Relaxed structures: Pmc21 InGaN2(010) [wurtzite (10-10)] on Pmn21 Cu2CdSiSe4(110)

4 cells of InGaN2(010) on 1 of Cu2CdSiSe4(110), with [100] along [001]; the film is strained by −1.9% and −3.9% in the plane and +2.4% along its normal. The learned potential PET-MAD placed the film on the substrate, for up to three pairs of terminations. DFT then relaxed up to 6 Å on each side of the interface, with the rest of the substrate held and the rest of the film rigid, and the same atoms of each slab alone.

The interface (10 Cd, 20 Cu, 32 Ga, 32 In, 64 N, 40 Se and 10 Si atoms), relaxed in r2SCAN+rVV10:
208
Lattice="6.5564 0 0 0 10.4746 0 0 0 64" pbc="T T F"
Se 2.696 9.761 7.675
Se 5.617 1.955 8.201
Cd 0.272 10.16 8.482
Cu 3.415 1.249 8.733
Se 2.519 6.276 8.796
Si 3.228 8.334 9.378
Se 5.539 8.141 9.484
Cu 0.368 6.187 9.596
Se 2.194 2.754 10.048
Si 6.462 2.562 10.221
Se 5.543 4.615 10.599
Cu 3.094 4.921 10.644
Cu 6.549 9.295 11.345
Se 2.402 9.072 11.416
Cd 3.235 1.104 11.861
Se 5.897 1.081 11.891
Se 2.626 5.514 12.896
Cd 6.533 5.529 12.88
Cu 3.278 7.798 13.279
Se 5.665 8.023 13.3
Cu 0 1.911 14.045
Se 2.387 1.969 14.264
Si 3.226 4.082 14.586
Se 5.519 3.952 14.738
Se 2.24 8.815 15.18
Si 6.504 8.686 15.332
Se 5.665 0.325 15.654
Cu 3.278 0.382 15.873
Se 2.387 4.745 16.618
Cu 0 4.97 16.639
Cd 3.255 7.239 17.038
Se 5.904 7.253 17.022
Cd 6.533 1.147 18.046
Se 2.626 1.133 18.063
Cu 3.278 3.417 18.446
Se 5.665 3.642 18.467
Cu 0 8.004 19.212
Se 2.387 8.062 19.431
Si 3.226 10.175 19.753
Se 5.519 10.046 19.905
Se 2.24 4.434 20.347
Si 6.504 4.304 20.499
Se 5.665 6.418 20.821
Cu 3.278 6.476 21.04
Se 2.387 0.363 21.785
Cu 0 0.588 21.806
Cd 3.255 2.858 22.206
Se 5.904 2.872 22.189
Se 2.626 7.226 23.23
Cd 6.533 7.24 23.213
Cu 3.278 9.51 23.613
Se 5.665 9.735 23.634
Cu 0 3.622 24.379
Se 2.387 3.68 24.598
Si 3.226 5.793 24.919
Se 5.519 5.664 25.072
Se 2.24 0.052 25.514
Si 6.504 10.398 25.666
Se 5.665 2.036 25.988
Cu 3.278 2.094 26.206
Se 2.387 6.456 26.952
Cu 0 6.681 26.973
Cd 3.337 8.891 27.22
Se 5.943 8.998 27.382
Se 2.619 2.808 28.428
Cd 6.513 2.722 28.452
Se 5.664 5.28 28.682
Cu 3.261 5.159 28.844
Se 2.365 9.638 29.55
Cu 6.516 9.88 29.557
Si 3.19 1.238 30.015
Se 5.445 1.381 30.523
Si 6.418 6.211 30.628
Cu 3.495 7.943 30.74
Se 2.204 5.995 30.85
Se 5.755 8.274 31.146
Se 1.978 1.633 31.899
Se 5.614 4.905 32.294
Cd 2.904 4.046 32.534
Cu 6.032 2.519 32.672
In 6.117 0.697 34.53
In 2.847 1.075 34.465
In 6.102 6.465 34.451
N 2.847 8.394 34.518
N 6.116 2.886 34.578
N 2.862 3.223 34.565
N 6.123 8.563 34.599
In 2.842 6.35 34.665
Ga 1.157 3.605 35.436
Ga 4.537 3.612 35.471
Ga 1.255 8.86 35.483
Ga 4.433 8.854 35.49
N 1.285 0.301 35.629
N 4.395 0.295 35.632
N 1.121 5.535 35.561
N 4.546 5.541 35.602
N 1.202 2.944 37.256
N 4.483 2.938 37.277
N 1.208 8.15 37.295
N 4.475 8.154 37.305
Ga 1.21 1.038 37.398
Ga 4.47 1.035 37.406
Ga 1.181 6.246 37.395
Ga 4.491 6.249 37.411
N 6.12 0.526 38.337
N 2.833 5.75 38.337
N 2.838 0.527 38.359
In 2.838 3.613 38.404
In 6.124 3.6 38.413
N 6.119 5.74 38.358
In 2.838 8.851 38.417
In 6.122 8.852 38.404
In 2.84 0.994 40.451
In 6.118 0.994 40.451
N 2.839 3.139 40.512
N 6.117 3.139 40.512
In 2.84 6.232 40.451
In 6.118 6.232 40.451
N 2.839 8.377 40.512
N 6.117 8.377 40.512
Ga 1.2 3.63 41.472
Ga 4.478 3.63 41.472
Ga 1.2 8.867 41.472
Ga 4.478 8.867 41.472
N 1.201 0.303 41.59
N 4.479 0.303 41.59
N 1.201 5.541 41.59
N 4.479 5.541 41.59
N 1.2 2.923 43.259
N 4.478 2.923 43.259
N 1.2 8.16 43.259
N 4.478 8.16 43.259
Ga 1.201 1.012 43.376
Ga 4.479 1.012 43.376
Ga 1.201 6.249 43.376
Ga 4.479 6.249 43.376
N 2.84 0.522 44.337
N 6.118 0.522 44.337
N 2.84 5.759 44.337
N 6.118 5.759 44.337
In 2.839 3.614 44.399
In 6.117 3.614 44.399
In 2.839 8.851 44.399
In 6.117 8.851 44.399
In 2.84 0.994 46.44
In 6.118 0.994 46.44
In 2.84 6.232 46.44
In 6.118 6.232 46.44
N 2.839 3.139 46.501
N 6.117 3.139 46.501
N 2.839 8.377 46.501
N 6.117 8.377 46.501
Ga 1.2 3.63 47.461
Ga 4.478 3.63 47.461
Ga 1.2 8.867 47.461
Ga 4.478 8.867 47.461
N 1.201 0.303 47.578
N 4.479 0.303 47.578
N 1.201 5.541 47.578
N 4.479 5.541 47.578
N 1.2 2.923 49.248
N 4.478 2.923 49.248
N 1.2 8.16 49.248
N 4.478 8.16 49.248
Ga 1.201 1.012 49.365
Ga 4.479 1.012 49.365
Ga 1.201 6.249 49.365
Ga 4.479 6.249 49.365
N 2.84 0.522 50.326
N 6.118 0.522 50.326
N 2.84 5.759 50.326
N 6.118 5.759 50.326
In 2.839 3.614 50.388
In 6.117 3.614 50.388
In 2.839 8.851 50.388
In 6.117 8.851 50.388
In 2.844 0.983 52.435
In 6.122 0.983 52.435
In 2.844 6.221 52.435
In 6.122 6.221 52.435
N 2.843 3.127 52.478
N 6.121 3.127 52.478
N 2.843 8.365 52.478
N 6.121 8.365 52.478
Ga 1.204 3.644 53.393
Ga 4.482 3.644 53.393
Ga 1.204 8.881 53.393
Ga 4.482 8.881 53.393
N 1.204 0.305 53.571
N 4.483 0.305 53.571
N 1.204 5.543 53.571
N 4.483 5.543 53.571
N 1.202 2.907 55.203
N 4.481 2.907 55.203
N 1.202 8.145 55.203
N 4.481 8.145 55.203
Ga 1.206 1.007 55.419
Ga 4.484 1.007 55.419
Ga 1.206 6.244 55.419
Ga 4.484 6.244 55.419
In 2.842 3.775 56.159
In 6.12 3.775 56.159
In 2.842 9.012 56.159
In 6.12 9.012 56.159
N 2.845 0.573 56.344
N 6.123 0.573 56.344
N 2.845 5.811 56.344
N 6.123 5.811 56.344

The strained slab of Pmc21 InGaN2(010) [wurtzite (10-10)] alone (32 Ga, 32 In and 64 N atoms), relaxed in r2SCAN+rVV10:
128
Lattice="6.5564 0 0 0 10.4746 0 0 0 35.84" pbc="T T F"
N 2.843 3.192 7.01
N 6.121 3.191 7.009
N 2.843 8.428 7.009
N 6.121 8.429 7.01
In 2.843 1.142 7.141
In 6.121 1.14 7.141
In 2.843 6.378 7.141
In 6.121 6.379 7.141
Ga 1.203 3.628 7.916
Ga 4.482 3.628 7.916
Ga 1.204 8.865 7.916
Ga 4.481 8.865 7.916
N 1.204 0.296 8.124
N 4.481 0.296 8.124
N 1.203 5.533 8.124
N 4.482 5.533 8.124
N 1.203 2.934 9.768
N 4.482 2.934 9.768
N 1.203 8.171 9.768
N 4.482 8.172 9.768
Ga 1.204 1.034 9.929
Ga 4.482 1.034 9.929
Ga 1.203 6.271 9.929
Ga 4.482 6.271 9.93
N 2.843 0.517 10.855
N 6.121 0.517 10.855
In 2.843 3.609 10.9
In 6.121 3.609 10.9
N 2.843 5.755 10.855
N 6.121 5.755 10.855
In 2.843 8.846 10.9
In 6.121 8.846 10.9
In 2.841 1 12.952
In 6.119 1 12.952
N 2.84 3.144 13.013
N 6.118 3.144 13.013
In 2.841 6.237 12.952
In 6.119 6.237 12.952
N 2.84 8.382 13.013
N 6.118 8.382 13.013
Ga 1.201 3.635 13.974
Ga 4.479 3.635 13.974
Ga 1.201 8.873 13.974
Ga 4.479 8.873 13.974
N 1.202 0.308 14.091
N 4.48 0.308 14.091
N 1.202 5.546 14.091
N 4.48 5.546 14.091
N 1.201 2.928 15.76
N 4.479 2.928 15.76
N 1.201 8.165 15.76
N 4.479 8.165 15.76
Ga 1.202 1.017 15.877
Ga 4.48 1.017 15.877
Ga 1.202 6.255 15.877
Ga 4.48 6.255 15.877
N 2.841 0.527 16.838
N 6.119 0.527 16.838
N 2.841 5.764 16.838
N 6.119 5.764 16.838
In 2.84 3.619 16.9
In 6.118 3.619 16.9
In 2.84 8.856 16.9
In 6.118 8.856 16.9
In 2.841 1 18.941
In 6.119 1 18.941
In 2.841 6.237 18.941
In 6.119 6.237 18.941
N 2.84 3.144 19.002
N 6.118 3.144 19.002
N 2.84 8.382 19.002
N 6.118 8.382 19.002
Ga 1.201 3.635 19.962
Ga 4.479 3.635 19.962
Ga 1.201 8.873 19.962
Ga 4.479 8.873 19.962
N 1.202 0.308 20.08
N 4.48 0.308 20.08
N 1.202 5.546 20.08
N 4.48 5.546 20.08
N 1.201 2.928 21.749
N 4.479 2.928 21.749
N 1.201 8.165 21.749
N 4.479 8.165 21.749
Ga 1.202 1.017 21.866
Ga 4.48 1.017 21.866
Ga 1.202 6.255 21.866
Ga 4.48 6.255 21.866
N 2.841 0.527 22.827
N 6.119 0.527 22.827
N 2.841 5.764 22.827
N 6.119 5.764 22.827
In 2.84 3.619 22.889
In 6.118 3.619 22.889
In 2.84 8.856 22.889
In 6.118 8.856 22.889
In 2.845 0.989 24.937
In 6.123 0.989 24.937
In 2.845 6.226 24.937
In 6.123 6.226 24.937
N 2.843 3.132 24.98
N 6.122 3.132 24.98
N 2.843 8.37 24.98
N 6.122 8.37 24.98
Ga 1.204 3.649 25.894
Ga 4.483 3.649 25.894
Ga 1.204 8.886 25.894
Ga 4.483 8.886 25.894
N 1.205 0.311 26.073
N 4.483 0.311 26.073
N 1.205 5.548 26.073
N 4.483 5.548 26.073
N 1.203 2.912 27.704
N 4.481 2.912 27.704
N 1.203 8.15 27.704
N 4.481 8.15 27.704
Ga 1.207 1.012 27.92
Ga 4.485 1.012 27.92
Ga 1.207 6.249 27.92
Ga 4.485 6.249 27.92
In 2.842 3.78 28.66
In 6.12 3.78 28.66
In 2.842 9.018 28.66
In 6.12 9.018 28.66
N 2.845 0.579 28.846
N 6.123 0.579 28.846
N 2.845 5.816 28.846
N 6.123 5.816 28.846

The interface (10 Cd, 20 Cu, 32 Ga, 32 In, 64 N, 40 Se and 10 Si atoms), relaxed in r2SCAN+rVV10:
208
Lattice="6.5564 0 0 0 10.4746 0 0 0 64" pbc="T T F"
Se 2.696 9.761 7.775
Se 5.617 1.955 8.301
Cd 0.272 10.16 8.582
Cu 3.415 1.249 8.833
Se 2.519 6.276 8.895
Si 3.228 8.334 9.478
Se 5.539 8.141 9.584
Cu 0.368 6.187 9.696
Se 2.194 2.754 10.148
Si 6.462 2.562 10.32
Se 5.543 4.615 10.699
Cu 3.094 4.921 10.743
Cu 6.549 9.295 11.444
Se 2.402 9.072 11.516
Cd 3.235 1.104 11.961
Se 5.897 1.081 11.99
Se 2.626 5.514 12.996
Cd 6.533 5.529 12.979
Cu 3.278 7.798 13.378
Se 5.665 8.023 13.4
Cu 0 1.911 14.145
Se 2.387 1.969 14.363
Si 3.226 4.082 14.685
Se 5.519 3.952 14.838
Se 2.24 8.815 15.28
Si 6.504 8.686 15.432
Se 5.665 0.325 15.754
Cu 3.278 0.382 15.972
Se 2.387 4.745 16.718
Cu 0 4.97 16.739
Cd 3.255 7.239 17.138
Se 5.904 7.253 17.122
Cd 6.533 1.147 18.146
Se 2.626 1.133 18.163
Cu 3.278 3.417 18.545
Se 5.665 3.642 18.567
Cu 0 8.004 19.312
Se 2.387 8.062 19.53
Si 3.226 10.175 19.852
Se 5.519 10.046 20.005
Se 2.24 4.434 20.446
Si 6.504 4.304 20.599
Se 5.665 6.418 20.921
Cu 3.278 6.476 21.139
Se 2.387 0.363 21.884
Cu 0 0.588 21.906
Cd 3.255 2.858 22.305
Se 5.904 2.872 22.288
Se 2.626 7.226 23.33
Cd 6.533 7.24 23.313
Cu 3.278 9.51 23.712
Se 5.665 9.735 23.734
Cu 0 3.622 24.479
Se 2.387 3.68 24.697
Si 3.226 5.793 25.019
Se 5.519 5.664 25.172
Se 2.24 0.052 25.613
Si 6.504 10.398 25.766
Se 5.665 2.036 26.088
Cu 3.278 2.094 26.306
Se 2.387 6.456 27.051
Cu 0 6.681 27.073
Cd 3.288 8.927 27.465
Se 5.935 8.971 27.51
Se 2.631 2.984 28.408
Cd 6.547 3.005 28.445
Se 5.595 5.463 28.88
Cu 3.201 5.247 29.04
Cu 0.013 9.563 29.905
Se 2.407 9.821 29.89
Si 3.234 1.47 30.017
Se 5.497 1.214 30.056
Se 2.173 6.724 30.62
Si 6.496 6.342 30.807
Se 5.623 8.19 31.76
Se 2.255 2.304 31.887
Cu 6.434 2.321 31.859
Cd 3.185 4.714 31.881
Se 5.856 4.515 32.093
Cu 2.863 9.576 32.197
N 6.07 5.14 33.883
Ga 6.05 1.578 34.006
N 2.811 5.064 34.015
N 2.81 10.143 33.98
Ga 6.047 7.074 34.075
N 6.048 10.18 34.054
Ga 2.801 1.543 34.227
Ga 2.779 6.875 34.377
In 1.147 4.259 35.033
N 1.114 7.45 35.04
N 1.171 2.143 35.081
N 4.418 2.177 35.059
In 4.448 4.297 35.106
N 4.438 7.442 35.074
In 1.127 9.617 35.122
In 4.45 9.603 35.17
In 1.159 1.696 37.182
In 4.426 1.704 37.177
N 1.142 4.799 37.166
N 4.444 4.805 37.208
In 1.133 6.938 37.179
In 4.441 6.941 37.204
N 1.163 10.026 37.255
N 4.417 10.037 37.28
Ga 2.785 4.309 38.172
Ga 6.078 4.301 38.181
Ga 2.785 9.54 38.202
Ga 6.073 9.557 38.191
N 2.792 2.41 38.322
N 6.071 2.397 38.308
N 2.782 7.621 38.298
N 6.072 7.641 38.314
N 2.791 5.013 39.975
N 6.069 5.013 39.975
N 2.791 10.25 39.975
N 6.069 10.25 39.975
Ga 2.792 1.686 40.092
Ga 6.07 1.686 40.092
Ga 2.792 6.923 40.092
Ga 6.07 6.923 40.092
N 1.152 2.176 41.053
N 4.431 2.176 41.053
In 1.151 4.321 41.114
In 4.429 4.321 41.114
N 1.152 7.413 41.053
N 4.431 7.413 41.053
In 1.151 9.559 41.114
In 4.429 9.559 41.114
In 1.152 1.704 43.155
In 4.431 1.704 43.155
N 1.151 4.796 43.216
N 4.43 4.796 43.216
In 1.152 6.941 43.155
In 4.431 6.941 43.155
N 1.151 10.033 43.216
N 4.43 10.033 43.216
Ga 2.791 4.305 44.177
Ga 6.069 4.305 44.177
Ga 2.791 9.543 44.177
Ga 6.069 9.543 44.177
N 2.792 2.395 44.294
N 6.07 2.395 44.294
N 2.792 7.632 44.294
N 6.07 7.632 44.294
N 2.791 5.013 45.964
N 6.069 5.013 45.964
N 2.791 10.25 45.964
N 6.069 10.25 45.964
Ga 2.792 1.686 46.08
Ga 6.07 1.686 46.08
Ga 2.792 6.923 46.08
Ga 6.07 6.923 46.08
N 1.152 2.176 47.042
N 4.431 2.176 47.042
N 1.152 7.413 47.042
N 4.431 7.413 47.042
In 1.151 4.321 47.103
In 4.429 4.321 47.103
In 1.151 9.559 47.103
In 4.429 9.559 47.103
In 1.152 1.704 49.144
In 4.431 1.704 49.144
In 1.152 6.941 49.144
In 4.431 6.941 49.144
N 1.151 4.796 49.205
N 4.43 4.796 49.205
N 1.151 10.033 49.205
N 4.43 10.033 49.205
Ga 2.791 4.305 50.166
Ga 6.069 4.305 50.166
Ga 2.791 9.543 50.166
Ga 6.069 9.543 50.166
N 2.792 2.395 50.283
N 6.07 2.395 50.283
N 2.792 7.632 50.283
N 6.07 7.632 50.283
N 2.79 5.024 51.946
N 6.068 5.024 51.946
N 2.79 10.262 51.946
N 6.068 10.262 51.946
Ga 2.792 1.698 52.081
Ga 6.071 1.698 52.081
Ga 2.792 6.936 52.081
Ga 6.071 6.936 52.081
N 1.153 2.172 53.041
N 4.431 2.172 53.041
In 1.151 4.308 53.043
In 4.429 4.308 53.043
N 1.153 7.409 53.041
N 4.431 7.409 53.041
In 1.151 9.546 53.043
In 4.429 9.546 53.043
In 1.156 1.72 55.208
In 4.434 1.72 55.208
N 1.154 4.838 55.188
N 4.432 4.838 55.188
In 1.156 6.957 55.208
In 4.434 6.957 55.208
N 1.154 10.075 55.188
N 4.432 10.075 55.188
Ga 2.793 4.128 55.857
Ga 6.071 4.128 55.857
Ga 2.793 9.366 55.857
Ga 6.071 9.366 55.857
N 2.795 2.376 56.288
N 6.073 2.376 56.288
N 2.795 7.614 56.288
N 6.073 7.614 56.288

The strained slab of Pmc21 InGaN2(010) [wurtzite (10-10)] alone (32 Ga, 32 In and 64 N atoms), relaxed in r2SCAN+rVV10:
128
Lattice="6.5564 0 0 0 10.4746 0 0 0 35.84" pbc="T T F"
N 2.799 5.067 6.75
N 6.077 5.067 6.75
N 2.799 10.304 6.75
N 6.077 10.304 6.75
Ga 2.799 1.581 7.185
Ga 6.077 1.581 7.185
Ga 2.799 6.818 7.185
Ga 6.077 6.818 7.185
In 1.16 4.408 7.83
In 4.438 4.409 7.83
In 1.16 9.646 7.83
In 4.438 9.646 7.83
N 1.159 2.29 7.865
N 4.438 2.291 7.865
N 1.159 7.528 7.865
N 4.438 7.528 7.865
In 1.159 1.764 10.005
In 4.437 1.764 10.005
N 1.159 4.869 10.012
N 4.438 4.869 10.012
In 1.159 7.002 10.005
In 4.437 7.002 10.005
N 1.159 10.106 10.012
N 4.438 10.106 10.012
Ga 2.798 4.393 10.966
Ga 6.077 4.393 10.966
Ga 2.799 9.63 10.966
Ga 6.077 9.63 10.966
N 2.798 2.48 11.104
N 6.077 2.48 11.104
N 2.798 7.718 11.104
N 6.077 7.718 11.104
N 2.798 5.091 12.766
N 6.077 5.091 12.766
N 2.798 10.329 12.766
N 6.077 10.329 12.766
Ga 2.799 1.764 12.883
Ga 6.077 1.764 12.883
Ga 2.799 7.002 12.883
Ga 6.077 7.002 12.883
N 1.16 2.255 13.844
N 4.438 2.255 13.844
N 1.16 7.492 13.844
N 4.438 7.492 13.844
In 1.159 4.4 13.906
In 4.437 4.4 13.906
In 1.159 9.637 13.906
In 4.437 9.637 13.906
In 1.16 1.782 15.947
In 4.438 1.782 15.947
In 1.16 7.019 15.947
In 4.438 7.019 15.947
N 1.159 4.874 16.008
N 4.437 4.874 16.008
N 1.159 10.112 16.008
N 4.437 10.112 16.008
Ga 2.798 4.384 16.968
Ga 6.076 4.384 16.968
Ga 2.798 9.621 16.968
Ga 6.076 9.621 16.968
N 2.799 2.473 17.086
N 6.078 2.473 17.086
N 2.799 7.71 17.086
N 6.078 7.71 17.086
N 2.798 5.091 18.755
N 6.077 5.091 18.755
N 2.798 10.329 18.755
N 6.077 10.329 18.755
Ga 2.799 1.764 18.872
Ga 6.077 1.764 18.872
Ga 2.799 7.002 18.872
Ga 6.077 7.002 18.872
N 1.16 2.255 19.833
N 4.438 2.255 19.833
N 1.16 7.492 19.833
N 4.438 7.492 19.833
In 1.159 4.4 19.895
In 4.437 4.4 19.895
In 1.159 9.637 19.895
In 4.437 9.637 19.895
In 1.16 1.782 21.936
In 4.438 1.782 21.936
In 1.16 7.019 21.936
In 4.438 7.019 21.936
N 1.159 4.874 21.997
N 4.437 4.874 21.997
N 1.159 10.112 21.997
N 4.437 10.112 21.997
Ga 2.798 4.384 22.957
Ga 6.076 4.384 22.957
Ga 2.798 9.621 22.957
Ga 6.076 9.621 22.957
N 2.799 2.473 23.075
N 6.078 2.473 23.075
N 2.799 7.71 23.075
N 6.078 7.71 23.075
N 2.798 5.103 24.738
N 6.076 5.103 24.738
N 2.798 10.34 24.738
N 6.076 10.34 24.738
Ga 2.8 1.777 24.873
Ga 6.078 1.777 24.873
Ga 2.8 7.014 24.873
Ga 6.078 7.014 24.873
N 1.161 2.251 25.833
N 4.439 2.251 25.833
In 1.159 4.387 25.835
In 4.437 4.387 25.835
N 1.161 7.488 25.833
N 4.439 7.488 25.833
In 1.159 9.624 25.835
In 4.437 9.624 25.835
In 1.163 1.798 28
In 4.442 1.798 28
N 1.161 4.917 27.98
N 4.439 4.917 27.98
In 1.163 7.036 28
In 4.442 7.036 28
N 1.161 10.154 27.98
N 4.439 10.154 27.98
Ga 2.8 4.207 28.649
Ga 6.079 4.207 28.649
Ga 2.8 9.444 28.649
Ga 6.079 9.444 28.649
N 2.802 2.455 29.08
N 6.08 2.455 29.08
N 2.802 7.692 29.08
N 6.08 7.692 29.08
